Relaxed crystal structures

BaVO2(PO4) (P21/c), relaxed in r2SCAN:
{"group": "P2_1/c", "cell": {"a": 5.703, "b": 10.025, "c": 8.691, "beta": 91.09}, "sites": [["Ba", "4e", 0.1495, 0.1904, 0.0864], ["V", "4e", 0.3442, 0.5876, 0.0848], ["P", "4e", 0.3477, 0.6162, 0.72], ["O", "4e", 0.0974, 0.6299, 0.1599], ["O", "4e", 0.1293, 0.5857, 0.6254], ["O", "4e", 0.2849, 0.6689, 0.8838], ["O", "4e", 0.3108, 0.0674, 0.5159], ["O", "4e", 0.4867, 0.0181, 0.2338], ["O", "4e", 0.4932, 0.2238, 0.8517]]}

VP2O7 (P-1), relaxed in r2SCAN:
{"group": "P-1", "cell": {"a": 5.107, "b": 6.611, "c": 7.94, "alpha": 69.67, "beta": 87.46, "gamma": 88.09}, "sites": [["V", "2i", 0.2371, 0.2013, 0.2295], ["P", "2i", 0.2411, 0.1072, 0.6704], ["P", "2i", 0.285, 0.4674, 0.8029], ["O", "2i", 0.0375, 0.9484, 0.2574], ["O", "2i", 0.0877, 0.6495, 0.7418], ["O", "2i", 0.2036, 0.2955, 0.9831], ["O", "2i", 0.2737, 0.1197, 0.4751], ["O", "2i", 0.2846, 0.3486, 0.659], ["O", "2i", 0.4377, 0.4609, 0.1976], ["O", "2i", 0.4469, 0.9626, 0.786]]}

(VO)2P2O7 (Pbcn), relaxed in r2SCAN:
{"group": "Pbcn", "cell": {"a": 8.361, "b": 9.539, "c": 7.463}, "sites": [["V", "8d", 0.1895, -0.0036, 0.0357], ["P", "8d", -0.0023, 0.2998, 0.0434], ["O", "8d", 0.1799, -0.0313, 0.2485], ["O", "8d", 0, 0.1376, 1.028], ["O", "8d", 0.1452, 0.3647, -0.0368], ["O", "8d", 0.8439, 0.353, -0.0353], ["O", "4c", 0, 0.3376, 0.25]]}

VP2O7 (C2/c), relaxed in r2SCAN:
{"group": "C2/c", "cell": {"a": 15.087, "b": 4.17, "c": 9.556, "beta": 126.43}, "sites": [["V", "4e", 0, 0.2547, 0.25], ["O", "4e", 0, 0.6356, 0.25], ["P", "8f", 0.1707, -0.0044, 0.6514], ["O", "8f", 0.1337, 0.1554, 0.4856], ["O", "8f", 0.0884, 0.8317, 0.6637], ["O", "8f", 0.2363, 0.2466, 0.8073]]}

VP2O7 (I212121), relaxed in r2SCAN:
{"group": "I2_12_12_1", "cell": {"a": 11.004, "b": 10.984, "c": 4.253}, "sites": [["V", "4c", 0, 0.75, 0.2249], ["O", "4c", 0, 0.75, 0.5967], ["P", "4a", 0.1603, 0, 0.25], ["P", "4b", 0.25, 0.5891, 0], ["O", "4b", 0.25, 0.0598, 0], ["O", "4a", 0.6886, 0, 0.25], ["O", "8d", 0.0922, 0.8984, 0.1005], ["O", "8d", 0.1504, 0.657, 0.1539]]}

VP2O7 (P-1), relaxed in r2SCAN:
{"group": "P-1", "cell": {"a": 4.788, "b": 6.84, "c": 7.944, "alpha": 91.73, "beta": 93.19, "gamma": 105.18}, "sites": [["V", "1a", 0, 0, 0], ["V", "1h", 0.5, 0.5, 0.5], ["P", "2i", 0.0154, 0.6398, 0.264], ["P", "2i", 0.3842, 0.7482, 0.8132], ["O", "2i", 0.1096, 0.8276, 0.1649], ["O", "2i", 0.1551, 0.3318, 0.5854], ["O", "2i", 0.1929, 0.5307, 0.8617], ["O", "2i", 0.1963, 0.8953, 0.8365], ["O", "2i", 0.2758, 0.561, 0.3148], ["O", "2i", 0.3533, 0.2076, 0.0636], ["O", "2i", 0.4495, 0.7317, 0.6291]]}
